Relaxed surfaces of Ti4AgIn (Cmmm)

Miller indices refer to the conventional cell with roughly a = 4.0 Å, b = 13.4 Å, c = 4.0 Å. A slab's termination, or an adsorbate's site, needn't be the most stable one. Unless it was free, the lattice is the bulk crystal's, which may come from another functional.

A (131) slab (4 Ag, 4 In and 16 Ti atoms), relaxed in r2SCAN:
24
Lattice="5.6506 0 0 -1.4106 7.9089 0 0 0 21.992" pbc="T T F"
In 2.83 3.052 7.163
Ti 4.214 0.33 7.46
Ti 1.441 0.356 7.492
Ag 0.003 3.189 7.462
Ti 1.432 5.824 7.537
Ti 4.225 5.825 7.525
In -0.004 1.506 9.813
Ag 2.825 1.578 9.764
Ti 0.004 6.675 9.751
Ti 2.826 6.683 9.762
Ti 1.423 4.248 9.866
Ti 4.232 4.262 9.858
Ti -0.007 5.175 12.126
Ti 2.835 5.161 12.134
In 2.83 0.008 12.179
Ti 1.412 2.748 12.241
Ti 4.241 2.739 12.23
Ag 4.242 7.845 12.228
Ti 1.385 1.158 14.5
Ti 4.263 1.184 14.532
Ti -0.016 3.599 14.455
Ti 2.842 3.598 14.467
Ag 1.413 6.234 14.53
In 4.236 6.371 14.829

A (131) slab with F added as an adsorbate (8 Ag, 1 F, 8 In and 32 Ti atoms), relaxed in r2SCAN with the first 24 atoms held:
49
Lattice="4.24 7.9089 0 -7.0611 7.9089 0 0 0 21.992" pbc="T T F"
In -4.231 10.961 5.913
In 1.42 10.961 5.913
Ag 0.003 3.189 6.212
Ti -2.847 8.238 6.21
Ti 2.803 8.238 6.21
Ti -5.62 8.264 6.242
Ti 0.031 8.264 6.242
Ag -1.407 11.098 6.212
Ti -4.218 5.824 6.287
Ti -1.426 5.825 6.275
Ti 1.432 5.824 6.287
Ti -2.836 13.733 6.275
Ti -5.646 6.675 8.501
Ti -2.825 6.683 8.512
Ti 0.004 6.675 8.501
Ti 2.826 6.683 8.512
Ag -4.236 9.487 8.514
Ag 1.414 9.487 8.514
In -0.004 1.506 8.563
Ti 1.423 4.248 8.616
Ti -1.419 4.262 8.608
In -1.414 9.415 8.563
Ti -2.829 12.171 8.608
Ti 0.013 12.157 8.616
Ti -2.822 5.16 10.877
Ti -0.004 5.19 10.866
In -4.234 7.908 10.935
In 1.416 7.925 10.934
Ti -4.229 13.078 10.879
Ti -1.423 13.085 10.856
Ti -1.414 2.738 11
Ti 1.411 2.743 10.986
Ag -1.421 7.838 10.977
Ti -2.826 10.643 10.972
Ti 0.008 10.641 11.02
Ag -2.814 15.757 10.971
Ti 0.018 3.633 13.166
Ti -0.121 8.991 13.249
Ti -4.222 11.536 13.212
Ti -1.467 11.547 13.153
Ti -2.804 3.616 13.259
Ag -4.238 6.218 13.28
Ag 1.407 6.217 13.265
Ti 2.938 9.032 13.253
Ti -5.634 9.093 13.27
Ti -2.847 9.113 13.295
In -1.446 6.359 13.584
In -2.804 14.299 13.572
F 1.388 9.754 14.387

A (131) slab with F added as an adsorbate (8 Ag, 1 F, 8 In and 32 Ti atoms), relaxed in r2SCAN with the first 24 atoms held:
49
Lattice="4.24 7.9089 0 -7.0611 7.9089 0 0 0 21.992" pbc="T T F"
In -4.231 10.961 5.913
In 1.42 10.961 5.913
Ag 0.003 3.189 6.212
Ti -2.847 8.238 6.21
Ti 2.803 8.238 6.21
Ti -5.62 8.264 6.242
Ti 0.031 8.264 6.242
Ag -1.407 11.098 6.212
Ti -4.218 5.824 6.287
Ti -1.426 5.825 6.275
Ti 1.432 5.824 6.287
Ti -2.836 13.733 6.275
Ti -5.646 6.675 8.501
Ti -2.825 6.683 8.512
Ti 0.004 6.675 8.501
Ti 2.826 6.683 8.512
Ag -4.236 9.487 8.514
Ag 1.414 9.487 8.514
In -0.004 1.506 8.563
Ti 1.423 4.248 8.616
Ti -1.419 4.262 8.608
In -1.414 9.415 8.563
Ti -2.829 12.171 8.608
Ti 0.013 12.157 8.616
Ti -2.822 5.164 10.878
Ti -0.018 5.17 10.89
In -4.248 7.917 10.898
In 1.388 7.915 10.938
Ti -4.237 13.066 10.897
Ti -1.422 13.089 10.876
Ti 1.404 2.73 10.997
Ti -1.408 2.751 10.965
Ag -1.41 7.852 10.993
Ti -0.009 10.636 11.033
Ti -2.841 10.665 10.961
Ag -2.832 15.737 10.963
Ti -0.003 3.587 13.212
Ti -2.819 9.051 13.18
Ti 2.865 9.051 13.174
Ti -4.238 11.491 13.227
Ti -1.453 11.507 13.24
Ti -2.794 3.607 13.254
Ag 1.403 6.249 13.297
Ag -4.238 6.265 13.258
Ti -5.674 9.056 13.273
Ti -0.024 9.116 13.42
In -1.408 6.371 13.583
In -2.836 14.259 13.574
F 0.007 10.857 14.578
